Relaxed structures: Pnma SrCO3(001) on P63/mmc MoTe2(0001)

2 cells of SrCO3(001) on 6 of MoTe2(0001), with [100] along [1-100]; the film is strained by +4.1% and +3.8% in the plane and −4.0% along its normal. The learned potential PET-MAD placed the film on the substrate, for up to three pairs of terminations. DFT then relaxed up to 6 Å on each side of the interface, with the rest of the substrate held and the rest of the film rigid, and the same atoms of each slab alone.

The strained slab of Pnma SrCO3(001) alone (20 C, 60 O and 20 Sr atoms), relaxed in r2SCAN+rVV10:
100
Lattice="0 6.1415 0 -10.6375 0 0 0 0 32" pbc="T T F"
O -8.039 0.278 6.506
O -2.72 0.278 6.506
Sr -5.377 1.191 6.882
Sr -0.058 1.191 6.882
O -9.165 3 7.477
O -6.908 2.999 7.479
O -3.847 3 7.477
O -1.59 2.999 7.479
C -8.038 0.038 7.746
C -2.719 0.038 7.746
C -8.037 3.052 8.101
C -2.719 3.052 8.101
O -9.153 6.097 8.422
O -6.92 6.095 8.419
O -3.835 6.097 8.422
O -1.602 6.095 8.419
Sr -5.377 4.159 9.267
Sr -0.059 4.159 9.267
O -8.038 3.178 9.387
O -2.72 3.178 9.387
Sr -8.037 0.935 10.646
Sr -2.718 0.935 10.646
O -5.379 1.948 10.56
O -0.06 1.948 10.56
O -9.589 5.112 11.429
O -6.488 5.113 11.425
O -4.271 5.112 11.429
O -1.169 5.113 11.425
C -5.377 2.041 11.838
C -0.058 2.041 11.838
C -5.38 5.112 12.096
C -0.061 5.112 12.096
O -9.589 2.041 12.502
O -6.48 2.046 12.507
O -4.27 2.041 12.502
O -1.162 2.046 12.507
Sr -8.038 4.006 13.27
Sr -2.719 4.006 13.27
O -5.378 5.033 13.376
O -0.06 5.033 13.376
O -8.043 0.067 14.59
O -2.724 0.067 14.59
Sr -5.376 1.095 14.697
Sr -0.058 1.095 14.697
O -9.143 3.065 15.461
O -6.934 3.05 15.462
O -3.825 3.065 15.461
O -1.615 3.05 15.462
C -8.038 6.135 15.87
C -2.719 6.135 15.87
C -8.04 3.066 16.134
C -2.721 3.066 16.134
O -9.14 6.135 16.543
O -6.932 6.124 16.535
O -3.822 6.135 16.543
O -1.613 6.124 16.535
Sr -5.378 4.167 17.304
Sr -0.059 4.167 17.304
O -8.04 3.141 17.415
O -2.721 3.141 17.415
O -5.384 1.965 18.628
O -0.065 1.965 18.628
Sr -8.037 0.936 18.731
Sr -2.718 0.936 18.731
O -9.589 5.112 19.498
O -6.488 5.113 19.494
O -4.271 5.112 19.498
O -1.169 5.113 19.494
C -5.377 2.041 19.906
C -0.058 2.041 19.906
C -5.38 5.112 20.165
C -0.061 5.112 20.165
O -9.589 2.041 20.571
O -6.48 2.046 20.575
O -4.27 2.041 20.571
O -1.162 2.046 20.575
Sr -8.036 4.005 21.334
Sr -2.717 4.005 21.334
O -5.383 5.021 21.439
O -0.064 5.021 21.439
O -8.043 0.097 22.613
O -2.724 0.097 22.613
Sr -5.378 1.089 22.731
Sr -0.059 1.089 22.731
O -9.151 3.027 23.581
O -6.924 3.018 23.589
O -3.832 3.027 23.581
O -1.605 3.018 23.589
C -8.04 6.123 23.898
C -2.721 6.123 23.898
C -8.039 3.11 24.258
C -2.72 3.11 24.258
O -9.165 6.083 24.527
O -6.911 6.074 24.52
O -3.847 6.083 24.527
O -1.593 6.074 24.52
Sr -5.376 4.273 25.091
Sr -0.058 4.273 25.091
O -8.043 3.359 25.495
O -2.724 3.359 25.495
